Relaxed surfaces of WCs2RbCuS4Te (P21/m)

Miller indices refer to the conventional cell with roughly a = 9.7 Å, b = 7.1 Å, c = 10.5 Å, beta = 105.7°. A slab's termination, or an adsorbate's site, needn't be the most stable one. Unless it was free, the lattice is the bulk crystal's, which may come from another functional.

A (102) slab (12 Cs, 6 Cu, 6 Rb, 24 S, 6 Te and 6 W atoms), relaxed in r2SCAN+rVV10 with the first 25 atoms held:
60
Lattice="7.0506 0 0 0 24.3494 0 0 0 29.589" pbc="T T F"
Cs 1.763 3.522 12.437
S 3.53 6.899 12.457
S 7.046 6.899 12.457
Te 1.763 13.45 12.883
S 5.288 23.835 13.13
Cs 5.288 15.006 13.385
W 1.763 7.236 13.703
Rb 1.763 23.707 13.663
W 5.288 1.552 13.863
Rb 5.288 9.43 13.904
Cs 1.763 18.132 14.182
S 1.763 9.302 14.437
Te 5.288 19.687 14.684
S 0.005 1.889 15.11
S 3.521 1.889 15.11
Cs 5.288 5.266 15.13
S 1.763 5.795 15.37
Cu 0 20.963 15.787
Cu 3.525 20.963 15.787
S 5.288 11.781 16.204
Cs 1.763 12.31 16.444
S 3.53 15.687 16.464
S 7.046 15.687 16.464
Te 1.763 22.238 16.89
S 5.288 8.274 17.137
S 5.288 18.322 8.069
Cs 1.763 19.157 8.43
S 3.527 22.459 8.509
S 7.049 22.459 8.509
S 5.288 14.909 9.274
Rb 1.763 14.834 9.653
W 1.763 22.83 9.733
W 5.288 17.017 9.833
Rb 5.288 0.588 9.872
S 1.763 0.555 10.501
Cs 1.763 9.469 10.519
Te 5.288 10.999 10.595
S 0.024 17.438 11.049
S 3.502 17.438 11.049
Cs 5.288 20.737 11.08
S 1.763 21.372 11.391
Cu 3.585 12.262 11.779
Cu 6.991 12.262 11.779
S 5.288 2.976 12.182
Cs 5.288 23.806 17.183
Rb 1.763 8.123 17.683
W 1.763 16.116 17.694
W 5.288 10.345 17.875
Rb 5.288 18.275 17.89
Cs 1.763 2.098 18.155
S 1.763 18.233 18.235
Te 5.288 3.396 18.528
S 0.001 10.675 19.122
S 3.524 10.675 19.122
Cs 5.288 14.014 19.106
Cu 3.534 4.789 19.485
Cu 7.042 4.789 19.485
S 1.763 14.818 19.464
Te 1.763 6.028 20.599
Cs 5.288 7.623 20.822

A (10-2) slab (12 Cs, 6 Cu, 6 Rb, 24 S, 6 Te and 6 W atoms), relaxed in r2SCAN+rVV10:
60
Lattice="7.0506 0 0 0 19.3283 0 0 0 31.5827" pbc="T T F"
Cs 5.288 5.742 8.322
S 1.763 4.957 8.462
Rb 1.763 1.69 9.034
S 5.288 2.167 9.475
Cs 1.763 15.134 9.846
S 0.01 18.421 10.212
S 3.515 18.421 10.212
Te 5.288 13.649 10.35
W 1.763 5.411 10.628
W 5.288 0.295 10.651
Cu 0.022 12.072 10.864
Cu 3.503 12.072 10.864
S 3.526 6.584 11.158
S 7.049 6.584 11.158
Te 1.763 10.417 11.283
S 1.763 3.561 11.808
Rb 5.288 3.995 12.439
Cs 5.288 9.45 12.522
S 5.288 0.747 12.803
Cs 5.288 16.355 13.024
Cs 1.763 0.271 13.155
S 1.763 15.84 13.37
Rb 1.763 12.619 14.142
Cs 1.763 7.314 14.368
S 5.288 13.14 14.745
Te 5.288 5.946 15.459
W 1.763 16.482 15.484
S 0.006 10.188 15.727
S 3.519 10.188 15.727
Cu 0 4.289 15.791
Cu 3.525 4.289 15.791
S 3.531 17.719 15.856
S 7.045 17.719 15.856
Te 1.763 2.633 16.124
W 5.288 11.425 16.099
S 1.763 14.768 16.838
Cs 5.288 1.265 17.215
Rb 5.288 15.288 17.441
S 5.288 12.067 18.213
Cs 5.288 8.308 18.428
Cs 1.763 11.552 18.558
S 1.763 7.832 18.78
Rb 1.763 4.584 19.144
Cs 1.763 18.457 19.061
S 5.288 5.018 19.775
Te 5.288 17.49 20.3
S 0.001 1.995 20.424
S 3.524 1.995 20.424
Cu 3.548 15.835 20.718
Cu 7.028 15.835 20.718
W 1.763 8.284 20.932
W 5.288 3.168 20.955
Te 1.763 14.258 21.233
S 3.535 9.486 21.371
S 7.041 9.486 21.371
Cs 5.288 12.773 21.737
S 1.763 6.412 22.108
Rb 5.288 6.889 22.548
S 5.288 3.622 23.121
Cs 1.763 2.837 23.26
